Relaxed structures from a DFT study of Mo(CO)6 adsorbed on amorphous InGaZnO4 with 6.9 OH per nm²

They can include metastable forms and reference structures, such as a clean host or a free molecule. Learned potentials proposed many of the starting structures, and made any amorphous part.

A slab (C6Ga12H14In12MoO61Zn12), relaxed in r2SCAN+rVV10 with the first 49 atoms held:
118
Lattice="10.829 0 0 0.3179 10.7511 0 0 0 33" pbc="T T F"
H 6.159 1.301 5.038
H 9.985 6.903 5
O 6.706 1.677 5.732
H 1.831 8.44 5.737
O 10.09 6.826 5.95
H 6.772 5.285 6.134
O 8.868 9.608 6.05
O 2.513 8.651 6.381
H 3.297 10.146 6.561
Zn 3.717 7.121 6.902
Zn 6.086 3.032 7.03
O 6.423 4.947 6.963
O 2.601 5.678 7.016
In 7.698 0.346 7.124
Zn 0.766 6.134 7.088
Ga 9.493 8.29 7.071
O 3.888 10.652 7.162
O 5.386 7.717 7.442
O 4.489 2.702 8.114
O 0.259 7.92 8.051
O 1.716 3.176 8.243
Zn 1.709 9.127 8.236
Ga 4.83 9.322 8.173
O 7.258 2.042 8.269
In 2.622 1.39 8.402
H 9.552 5.044 8.396
O 10.501 5.272 8.447
O 8.415 7.617 8.45
O 6.345 10.305 8.376
In 3.377 4.463 8.578
In 6.727 6.307 8.645
O 9.246 10.389 8.787
O 0.994 0.127 8.881
O 3.435 8.629 9.243
In 5.629 1.426 9.6
O 8.09 4.944 9.619
O 4.987 5.459 9.582
Ga 10.218 0.599 9.681
O 9.913 2.411 9.734
Zn 8.079 2.971 9.749
In 10.23 7.105 9.838
In 7.68 9.351 9.783
In 0.573 3.853 9.89
O 3.678 0.929 10.12
O 2.184 5.177 10.183
Zn 4.381 7.154 10.381
O 6.287 7.765 10.385
O 6.467 2.804 10.964
Zn 2.419 8.977 10.968
O 0.554 8.511 10.889
O 6.586 0.075 10.973
O 1.537 2.357 11.112
O 10.402 5.543 11.209
Zn 5.677 4.571 11.282
Ga 8.682 4.986 11.431
O 9.96 0.341 11.525
O 8.752 8.314 11.487
Ga 2.893 1.187 11.866
O 3.307 7.321 11.903
Ga 7.087 7.534 12.066
Ga 10.274 9.338 12.104
O 8.911 3.311 12.19
O 7.184 5.712 12.213
In 2.316 5.432 12.275
O 3.055 10.106 12.318
In 10.749 2.179 12.441
In 6.546 1.253 12.608
O 4.261 4.595 12.635
O 4.454 1.646 12.885
O 6.01 8.42 13.225
Zn 4.092 8.611 13.169
O 1.619 1.326 13.443
O 0.966 4.071 13.512
Ga 4.741 3.245 13.751
O 1.339 6.605 13.81
O 10.759 9.599 13.864
O 6.612 2.948 14.017
Ga 8.411 3.395 13.993
O 7.418 0.002 14.062
Zn 1.864 10.291 14.197
H 1.862 7.285 14.283
O 9.722 2.126 14.436
O 9.127 4.99 14.529
Ga 6.892 9.219 14.646
Zn 9.202 0.325 14.749
Ga 0.225 5.38 14.73
O 2.906 8.718 14.751
O 8.218 7.999 14.984
In 1.517 2.572 15.074
O 3.636 3.188 15.266
Zn 10.217 8.479 15.37
O 4.449 6.18 15.527
H 3.505 8.931 15.483
H 3.632 4.029 15.738
Ga 8.535 6.338 15.692
O 5.531 9.498 15.832
O 1.437 0.703 15.995
O 10.369 6.691 15.971
O 1.014 4.309 16.142
H 5.486 10.416 16.114
O 10.002 10.148 16.413
H 0.703 0.456 16.574
C 4.36 6.456 16.635
O 7.333 5.74 16.882
H 0.702 4.435 17.043
H 9.345 10.082 17.113
H 7.554 4.862 17.204
O 2.394 9.438 18.138
C 3.077 8.538 18.294
O 6.979 8.52 18.438
C 5.998 7.943 18.483
Mo 4.229 6.866 18.639
C 2.506 5.8 18.821
O 1.535 5.202 18.949
C 5.32 5.168 18.989
O 5.913 4.208 19.174
C 4.183 7.257 20.654
O 4.164 7.468 21.776

A slab (C6Ga12H14In12MoO61Zn12), relaxed in r2SCAN+rVV10 with the first 49 atoms held:
118
Lattice="10.829 0 0 0.3179 10.7511 0 0 0 33" pbc="T T F"
H 6.159 1.301 5.038
H 9.985 6.903 5
O 6.706 1.677 5.732
H 1.831 8.44 5.737
O 10.09 6.826 5.95
H 6.772 5.285 6.134
O 8.868 9.608 6.05
O 2.513 8.651 6.381
H 3.297 10.146 6.561
Zn 3.717 7.121 6.902
Zn 6.086 3.032 7.03
O 6.423 4.947 6.963
O 2.601 5.678 7.016
In 7.698 0.346 7.124
Zn 0.766 6.134 7.088
Ga 9.493 8.29 7.071
O 3.888 10.652 7.162
O 5.386 7.717 7.442
O 4.489 2.702 8.114
O 0.259 7.92 8.051
O 1.716 3.176 8.243
Zn 1.709 9.127 8.236
Ga 4.83 9.322 8.173
O 7.258 2.042 8.269
In 2.622 1.39 8.402
H 9.552 5.044 8.396
O 10.501 5.272 8.447
O 8.415 7.617 8.45
O 6.345 10.305 8.376
In 3.377 4.463 8.578
In 6.727 6.307 8.645
O 9.246 10.389 8.787
O 0.994 0.127 8.881
O 3.435 8.629 9.243
In 5.629 1.426 9.6
O 8.09 4.944 9.619
O 4.987 5.459 9.582
Ga 10.218 0.599 9.681
O 9.913 2.411 9.734
Zn 8.079 2.971 9.749
In 10.23 7.105 9.838
In 7.68 9.351 9.783
In 0.573 3.853 9.89
O 3.678 0.929 10.12
O 2.184 5.177 10.183
Zn 4.381 7.154 10.381
O 6.287 7.765 10.385
O 6.467 2.804 10.964
Zn 2.419 8.977 10.968
O 0.569 8.498 10.886
O 6.581 0.076 10.975
O 1.536 2.351 11.106
O 10.399 5.534 11.211
Zn 5.689 4.584 11.275
Ga 8.677 4.979 11.442
O 8.771 8.324 11.424
O 9.96 0.337 11.518
Ga 2.886 1.195 11.858
O 3.295 7.326 11.902
Ga 7.13 7.555 12.106
Ga 10.275 9.332 12.078
O 8.889 3.278 12.17
O 7.177 5.721 12.206
In 2.302 5.436 12.267
O 3.041 10.111 12.329
In 10.74 2.173 12.42
In 6.512 1.251 12.604
O 4.268 4.639 12.634
O 4.431 1.674 12.875
Zn 4.094 8.62 13.143
O 5.99 8.514 13.194
O 1.617 1.336 13.446
O 0.955 4.066 13.494
Ga 4.721 3.273 13.736
O 1.327 6.585 13.822
O 10.798 9.621 13.825
O 6.584 2.932 14.03
Ga 8.391 3.337 13.979
O 7.405 0.037 14.078
Zn 1.872 10.3 14.171
H 1.845 7.292 14.265
O 8.369 7.864 14.311
O 9.736 2.099 14.417
O 9.117 4.94 14.425
Ga 7.062 9.151 14.565
Zn 9.212 0.309 14.742
Ga 0.181 5.354 14.705
O 2.882 8.686 14.722
In 1.464 2.572 15.069
O 3.553 3.325 15.214
Zn 10.244 8.399 15.206
Ga 8.44 6.355 15.405
H 3.49 4.209 15.597
H 3.264 8.708 15.604
O 4.735 0.763 15.871
O 10.247 6.658 15.907
O 1.413 0.693 16.016
O 0.918 4.286 16.161
O 6.425 8.864 16.243
O 9.873 9.994 16.339
O 7.038 5.985 16.447
H 0.658 0.46 16.573
H 6.575 6.821 16.612
H 5.839 9.55 16.566
C 5.143 1.385 16.741
O 8.501 3.33 16.949
H 0.39 4.315 16.965
H 9.173 9.883 16.991
C 7.526 3.001 17.45
O 4.317 5.047 17.608
C 4.876 4.091 17.887
Mo 5.841 2.347 18.408
C 6.865 0.635 18.874
O 7.791 10.442 19.09
C 4.145 1.701 19.38
O 3.195 1.351 19.906
C 6.486 3.237 20.149
O 6.833 3.724 21.12

A slab (C6Ga12H14In12MoO61Zn12), relaxed in r2SCAN+rVV10 with the first 49 atoms held:
118
Lattice="10.829 0 0 0.3179 10.7511 0 0 0 33" pbc="T T F"
H 6.159 1.301 5.038
H 9.985 6.903 5
O 6.706 1.677 5.732
H 1.831 8.44 5.737
O 10.09 6.826 5.95
H 6.772 5.285 6.134
O 8.868 9.608 6.05
O 2.513 8.651 6.381
H 3.297 10.146 6.561
Zn 3.717 7.121 6.902
Zn 6.086 3.032 7.03
O 6.423 4.947 6.963
O 2.601 5.678 7.016
In 7.698 0.346 7.124
Zn 0.766 6.134 7.088
Ga 9.493 8.29 7.071
O 3.888 10.652 7.162
O 5.386 7.717 7.442
O 4.489 2.702 8.114
O 0.259 7.92 8.051
O 1.716 3.176 8.243
Zn 1.709 9.127 8.236
Ga 4.83 9.322 8.173
O 7.258 2.042 8.269
In 2.622 1.39 8.402
H 9.552 5.044 8.396
O 10.501 5.272 8.447
O 8.415 7.617 8.45
O 6.345 10.305 8.376
In 3.377 4.463 8.578
In 6.727 6.307 8.645
O 9.246 10.389 8.787
O 0.994 0.127 8.881
O 3.435 8.629 9.243
In 5.629 1.426 9.6
O 8.09 4.944 9.619
O 4.987 5.459 9.582
Ga 10.218 0.599 9.681
O 9.913 2.411 9.734
Zn 8.079 2.971 9.749
In 10.23 7.105 9.838
In 7.68 9.351 9.783
In 0.573 3.853 9.89
O 3.678 0.929 10.12
O 2.184 5.177 10.183
Zn 4.381 7.154 10.381
O 6.287 7.765 10.385
O 6.467 2.804 10.964
Zn 2.419 8.977 10.968
O 0.565 8.505 10.882
O 6.59 0.079 10.971
O 1.537 2.36 11.115
O 10.399 5.539 11.212
Zn 5.672 4.574 11.291
Ga 8.678 4.979 11.432
O 8.769 8.318 11.442
O 9.959 0.344 11.522
Ga 2.892 1.19 11.862
O 3.299 7.316 11.904
Ga 7.121 7.537 12.077
Ga 10.28 9.337 12.085
O 8.909 3.31 12.21
O 7.185 5.712 12.216
In 2.305 5.428 12.28
O 3.048 10.106 12.323
In 10.749 2.18 12.442
In 6.536 1.259 12.6
O 4.253 4.593 12.647
O 4.448 1.641 12.878
O 6.004 8.473 13.178
Zn 4.098 8.607 13.152
O 1.627 1.337 13.446
O 0.949 4.069 13.526
Ga 4.723 3.233 13.758
O 1.336 6.59 13.839
O 10.812 9.625 13.827
O 6.596 2.94 14.014
Ga 8.397 3.362 14.013
O 7.419 0.032 14.066
Zn 1.894 10.296 14.181
H 1.877 7.263 14.302
O 9.736 2.111 14.441
O 8.384 7.92 14.481
O 9.104 4.924 14.621
Ga 7.025 9.166 14.553
Zn 9.22 0.312 14.729
Ga 0.209 5.355 14.758
O 2.939 8.718 14.752
In 1.493 2.553 15.09
O 3.611 3.161 15.267
Zn 10.295 8.43 15.25
H 3.467 8.864 15.547
Ga 8.502 6.406 15.559
O 4.157 6.087 15.716
H 3.629 3.991 15.755
O 1.424 0.67 16.008
O 10.336 6.686 15.96
O 5.966 9.055 16.035
O 0.992 4.283 16.18
O 9.954 10.054 16.344
H 0.662 0.409 16.544
H 6.018 9.835 16.594
O 7.153 6.273 16.727
H 6.68 7.119 16.698
C 4.047 6.354 16.824
H 0.541 4.31 17.03
H 9.341 9.989 17.08
O 1.465 8.799 18.027
C 2.29 8.066 18.321
Mo 3.776 6.739 18.818
C 5.158 8.265 18.882
C 2.382 5.254 18.96
O 5.909 9.115 19.015
O 1.59 4.44 19.103
C 5.284 5.387 19.228
O 6.101 4.627 19.452
C 3.468 7.071 20.822
O 3.287 7.248 21.934

A slab (C6Ga12H14In12MoO61Zn12), relaxed in r2SCAN+rVV10 with the first 49 atoms held:
118
Lattice="10.829 0 0 0.3179 10.7511 0 0 0 33" pbc="T T F"
H 6.159 1.301 5.038
H 9.985 6.903 5
O 6.706 1.677 5.732
H 1.831 8.44 5.737
O 10.09 6.826 5.95
H 6.772 5.285 6.134
O 8.868 9.608 6.05
O 2.513 8.651 6.381
H 3.297 10.146 6.561
Zn 3.717 7.121 6.902
Zn 6.086 3.032 7.03
O 6.423 4.947 6.963
O 2.601 5.678 7.016
In 7.698 0.346 7.124
Zn 0.766 6.134 7.088
Ga 9.493 8.29 7.071
O 3.888 10.652 7.162
O 5.386 7.717 7.442
O 4.489 2.702 8.114
O 0.259 7.92 8.051
O 1.716 3.176 8.243
Zn 1.709 9.127 8.236
Ga 4.83 9.322 8.173
O 7.258 2.042 8.269
In 2.622 1.39 8.402
H 9.552 5.044 8.396
O 10.501 5.272 8.447
O 8.415 7.617 8.45
O 6.345 10.305 8.376
In 3.377 4.463 8.578
In 6.727 6.307 8.645
O 9.246 10.389 8.787
O 0.994 0.127 8.881
O 3.435 8.629 9.243
In 5.629 1.426 9.6
O 8.09 4.944 9.619
O 4.987 5.459 9.582
Ga 10.218 0.599 9.681
O 9.913 2.411 9.734
Zn 8.079 2.971 9.749
In 10.23 7.105 9.838
In 7.68 9.351 9.783
In 0.573 3.853 9.89
O 3.678 0.929 10.12
O 2.184 5.177 10.183
Zn 4.381 7.154 10.381
O 6.287 7.765 10.385
O 6.467 2.804 10.964
Zn 2.419 8.977 10.968
O 0.554 8.511 10.889
O 6.586 0.075 10.973
O 1.537 2.357 11.113
O 10.402 5.543 11.209
Zn 5.676 4.571 11.283
Ga 8.682 4.986 11.431
O 9.96 0.341 11.525
O 8.753 8.314 11.486
Ga 2.893 1.187 11.866
O 3.306 7.321 11.902
Ga 7.088 7.533 12.066
Ga 10.274 9.338 12.104
O 8.911 3.311 12.192
O 7.184 5.711 12.213
In 2.316 5.432 12.275
O 3.055 10.105 12.318
In 10.749 2.179 12.441
In 6.545 1.253 12.607
O 4.261 4.594 12.635
O 4.454 1.645 12.885
O 6.011 8.419 13.224
Zn 4.093 8.61 13.168
O 1.617 1.324 13.443
O 0.964 4.07 13.512
Ga 4.74 3.245 13.752
O 1.34 6.603 13.812
O 10.76 9.599 13.864
O 6.611 2.948 14.017
Ga 8.41 3.395 13.995
O 7.419 0.002 14.061
Zn 1.867 10.289 14.197
H 1.862 7.284 14.284
O 9.722 2.126 14.436
O 9.124 4.99 14.536
Ga 6.893 9.219 14.645
Zn 9.202 0.324 14.747
Ga 0.224 5.379 14.731
O 2.908 8.716 14.751
O 8.22 8.001 14.983
In 1.515 2.569 15.074
O 3.634 3.184 15.265
Zn 10.22 8.48 15.371
O 4.452 6.168 15.524
H 3.509 8.931 15.48
H 3.631 4.024 15.741
Ga 8.536 6.341 15.696
O 5.528 9.496 15.826
O 1.441 0.7 15.997
O 10.37 6.691 15.972
O 1.011 4.306 16.142
H 5.487 10.412 16.117
O 10.004 10.15 16.411
H 0.703 0.452 16.571
C 4.346 6.438 16.632
O 7.334 5.758 16.894
H 0.695 4.424 17.043
H 9.351 10.087 17.114
H 7.557 4.887 17.232
O 2.245 9.333 18.08
C 2.971 8.471 18.257
C 5.929 7.969 18.493
O 6.902 8.56 18.464
Mo 4.184 6.85 18.633
C 2.496 5.733 18.822
O 1.544 5.108 18.961
C 5.318 5.185 19.006
O 5.931 4.241 19.203
C 4.108 7.264 20.643
O 4.071 7.491 21.762
